Relaxed crystal structures

Cs6MnO4 (P63mc), relaxed in r2SCAN+U:
{"group": "P6_3mc", "cell": {"a": 9.741, "c": 7.034}, "sites": [["Cs", "6c", 0.144, 0.856, 0.523], ["Cs", "6c", 0.5422, 0.4578, 0.3762], ["Mn", "2b", "1/3", "2/3", 0.277], ["O", "2b", "1/3", "2/3", 0.5675], ["O", "6c", 0.2134, 0.7866, 0.177]]}

Cs3MnO3 (P21/c), relaxed in r2SCAN+U:
{"group": "P2_1/a", "cell": {"a": 7.52, "b": 12.408, "c": 7.245, "beta": 101.75}, "sites": [["Cs", "4e", 0.0995, 0.2662, -0.0103], ["Cs", "4e", 0.994, 0.2115, 0.4598], ["Cs", "4e", 0.6387, -0.0093, 0.333], ["Mn", "4e", 0.1471, -0.0044, 0.1589], ["O", "4e", 0.9153, 0.0706, 0.0906], ["O", "4e", 0.2914, 0.1092, 0.2732], ["O", "4e", 0.2539, 0.8798, 0.3045]]}

Cs2Rb4Mn2O5 (P42/mnm), relaxed in r2SCAN+U:
{"group": "P4_2/mnm", "cell": {"a": 7.061, "c": 12.514}, "sites": [["Rb", "4d", 0, 0.5, 0.25], ["Rb", "4e", 0, 0, 0.2225], ["Cs", "4g", 0.3198, 0.6802, 0], ["Mn", "4f", 0.1988, 0.1988, 0], ["O", "2a", 0, 0, 0], ["O", "8j", 0.2865, 0.2865, 0.1376]]}

Rb6TlMnO6 (P21), relaxed in r2SCAN+U:
{"group": "P2_1", "cell": {"a": 7.268, "b": 11.925, "c": 7.065, "beta": 98.11}, "sites": [["Rb", "2a", 0.8236, 0.2662, 1.0092], ["Rb", "2a", 0.6826, 0.7293, -0.0137], ["Rb", "2a", 0.7533, 0.2047, 0.4682], ["Rb", "2a", 0.7617, 0.7911, 0.5308], ["Rb", "2a", 0.3909, 0.9798, 0.3433], ["Rb", "2a", 0.1116, 0.0103, 0.6552], ["Mn", "2a", 0.922, 0.9921, 0.1683], ["Tl", "2a", 0.592, 0.0071, 0.8442], ["O", "2a", 0.6713, 0.0566, 0.1479], ["O", "2a", 0.8765, 0.933, 0.9025], ["O", "2a", 0.063, 0.1114, 0.2756], ["O", "2a", 0.0343, 0.8713, 0.3021], ["O", "2a", 0.4244, 0.866, 0.7483], ["O", "2a", 0.4772, 0.1505, 0.6913]]}

Rb6MnInO6 (P21), relaxed in r2SCAN+U:
{"group": "P2_1", "cell": {"a": 7.239, "b": 11.879, "c": 7.039, "beta": 99.14}, "sites": [["Rb", "2a", 0.825, 0.2662, 0.0049], ["Rb", "2a", 0.6794, 0.7279, 0.9929], ["Rb", "2a", 0.7516, 0.2053, 0.462], ["Rb", "2a", 0.7569, 0.788, 0.5315], ["Rb", "2a", 0.3867, 0.9805, 0.3455], ["Rb", "2a", 0.1049, 0.0089, 0.6553], ["Mn", "2a", 0.9137, 0.9915, 0.165], ["In", "2a", 0.589, 0.0045, 0.8478], ["O", "2a", 0.6583, 0.056, 0.1375], ["O", "2a", 0.8627, 0.9348, 0.8945], ["O", "2a", 0.0572, 0.1105, 0.275], ["O", "2a", 0.0248, 0.8697, 0.3007], ["O", "2a", 0.4205, 0.8703, 0.7624], ["O", "2a", 0.4883, 0.1421, 0.6899]]}

Cs6TlMnO6 (P21/m), relaxed in r2SCAN:
{"group": "P2_1/m", "cell": {"a": 8.156, "b": 11.594, "c": 8.19, "beta": 98.61}, "sites": [["Cs", "2e", 0.0863, 0.25, 0.3686], ["Cs", "2e", 0.4123, 0.25, 0.796], ["Cs", "4f", 0.245, 0.5388, 0.9414], ["Cs", "4f", 0.2603, 0.5383, 0.4702], ["Tl", "2e", 0.9825, 0.25, 0.8019], ["Mn", "2e", 0.5105, 0.25, 0.2664], ["O", "2e", 0.4698, 0.25, 0.4631], ["O", "2e", 0.7201, 0.25, 0.2741], ["O", "4f", 0.1006, 0.109, 0.6793], ["O", "4f", 0.4336, 0.1284, 0.1682]]}

Cs6MnFeO6 (P21), relaxed in r2SCAN+U:
{"group": "P2_1", "cell": {"a": 7.599, "b": 12.312, "c": 7.259, "beta": 102.95}, "sites": [["Cs", "2a", 0.843, 0.2662, 0.9791], ["Cs", "2a", 0.6522, 0.7437, 0.0228], ["Cs", "2a", 0.7433, 0.2197, 0.4468], ["Cs", "2a", 0.7561, 0.7925, 0.5466], ["Cs", "2a", 0.3769, 0.9956, 0.3383], ["Cs", "2a", 0.094, 0.0168, 0.676], ["Mn", "2a", 0.8878, 0.999, 0.1626], ["Fe", "2a", 0.5897, 0.0112, 0.8551], ["O", "2a", 0.6476, 0.0652, 0.1143], ["O", "2a", 0.8305, 0.9449, 0.9004], ["O", "2a", 0.033, 0.1127, 0.2795], ["O", "2a", -0.0091, 0.88, 0.3035], ["O", "2a", 0.4212, 0.8982, 0.8023], ["O", "2a", 0.5224, 0.1285, 0.6902]]}

Cs6MnHfO6 (P21), relaxed in r2SCAN+U:
{"group": "P2_1", "cell": {"a": 7.772, "b": 12.501, "c": 7.401, "beta": 102.82}, "sites": [["Cs", "2a", 0.8385, 0.2662, 0.9857], ["Cs", "2a", 0.6874, 0.7376, 0.0181], ["Cs", "2a", 0.7444, 0.2146, 0.4461], ["Cs", "2a", 0.7531, 0.7865, 0.5325], ["Cs", "2a", 0.3765, 0.9919, 0.3293], ["Cs", "2a", 0.0882, 0.0091, 0.6492], ["Mn", "2a", 0.9148, 0.9947, 0.1663], ["Hf", "2a", 0.5919, 0.0091, 0.8578], ["O", "2a", 0.6334, 0.0544, 0.1179], ["O", "2a", 0.8305, 0.9549, 0.8619], ["O", "2a", 0.0661, 0.1221, 0.2378], ["O", "2a", 0.9882, 0.8616, 0.307], ["O", "2a", 0.4218, 0.8922, 0.7984], ["O", "2a", 0.5142, 0.1302, 0.6928]]}

Rb6MnInO6 (P21), relaxed in r2SCANh:
{"group": "P2_1", "cell": {"a": 7.223, "b": 11.84, "c": 7.022, "beta": 99.31}, "sites": [["Rb", "2a", 0.8239, 0.2662, 0.0046], ["Rb", "2a", 0.6811, 0.7284, 0.9943], ["Rb", "2a", 0.7518, 0.2051, 0.4619], ["Rb", "2a", 0.7566, 0.788, 0.5319], ["Rb", "2a", 0.3866, 0.9806, 0.3458], ["Rb", "2a", 0.1051, 0.0086, 0.655], ["Mn", "2a", 0.9142, 0.9915, 0.165], ["In", "2a", 0.5894, 0.0046, 0.8484], ["O", "2a", 0.659, 0.0549, 0.1383], ["O", "2a", 0.8632, 0.9358, 0.8946], ["O", "2a", 0.0567, 0.1101, 0.2742], ["O", "2a", 0.0236, 0.8698, 0.2995], ["O", "2a", 0.4213, 0.8704, 0.7627], ["O", "2a", 0.4894, 0.1423, 0.6909]]}

Rb6MnInO6 (P-1), relaxed in r2SCAN+U:
{"group": "P-1", "cell": {"a": 7.227, "b": 11.902, "c": 7.038, "alpha": 88.82, "beta": 99.51, "gamma": 90.64}, "sites": [["Rb", "2i", 0.0737, 0.2672, 0.0093], ["Rb", "2i", 0.5773, 0.2263, 0.0014], ["Rb", "2i", 1, 0.2011, 0.4673], ["Rb", "2i", 0.4983, 0.2841, 0.4607], ["Rb", "2i", 0.6387, 0.9887, 0.344], ["Rb", "2i", 0.1415, 0.5173, 0.3488], ["Mn", "2i", 0.1555, 0.995, 0.154], ["In", "2i", 0.6672, 0.5075, 0.1613], ["O", "2i", 0.9076, 0.0657, 0.1054], ["O", "2i", 0.3011, 0.1131, 0.2678], ["O", "2i", 0.273, 0.8737, 0.2938], ["O", "2i", 0.3878, 0.4454, 0.1349], ["O", "2i", 0.8315, 0.372, 0.2473], ["O", "2i", 0.7575, 0.646, 0.3156]]}

Rb6MnInO6 (P2/m), relaxed in r2SCAN+U:
{"group": "P2/m", "cell": {"a": 7.049, "b": 12.136, "c": 7.315, "beta": 99.13}, "sites": [["Rb", "2i", 0, 0.3089, 0], ["Rb", "2j", 0.5, 0.2279, 0], ["Rb", "2k", 0, 0.2068, 0.5], ["Rb", "2l", 0.5, 0.2743, 0.5], ["Rb", "2m", 0.6463, 0, 0.353], ["Rb", "2n", 0.1448, 0.5, 0.3688], ["Mn", "2m", 0.1626, 0, 0.1551], ["In", "2n", 0.6533, 0.5, 0.174], ["O", "2i", 0, 0.1001, 0], ["O", "4o", 0.303, 0.1147, 0.2893], ["O", "2n", 0.3501, 0.5, 0.114], ["O", "4o", 0.7776, 0.3615, 0.2968]]}
